Relaxed structures: NaZnHCl2

In NaZnHCl2 at 5 GPa, every Cl atom was replaced by F or Br. Each began in the structure of NaZnHCl2, and the atoms and the lattice relaxed at 5 GPa within its symmetry.

NaZnHF2 (Pmmm), at 5 GPa, relaxed in PBE (VASP):
{"group": "Pmmm", "cell": {"a": 2.935, "b": 3.184, "c": 5.735}, "sites": [["F", "2r", 0, 0.5, 0.2789], ["H", "1b", 0.5, 0, 0], ["Na", "1d", 0.5, 0, 0.5], ["Zn", "1f", 0.5, 0.5, 0]]}

NaZnHBr2 (Pmmm), at 5 GPa, relaxed in PBE (VASP):
{"group": "Pmmm", "cell": {"a": 3.445, "b": 3.647, "c": 7.287}, "sites": [["Br", "2s", 0.5, 0, 0.2669], ["H", "1e", 0, 0.5, 0], ["Na", "1g", 0, 0.5, 0.5], ["Zn", "1f", 0.5, 0.5, 0]]}
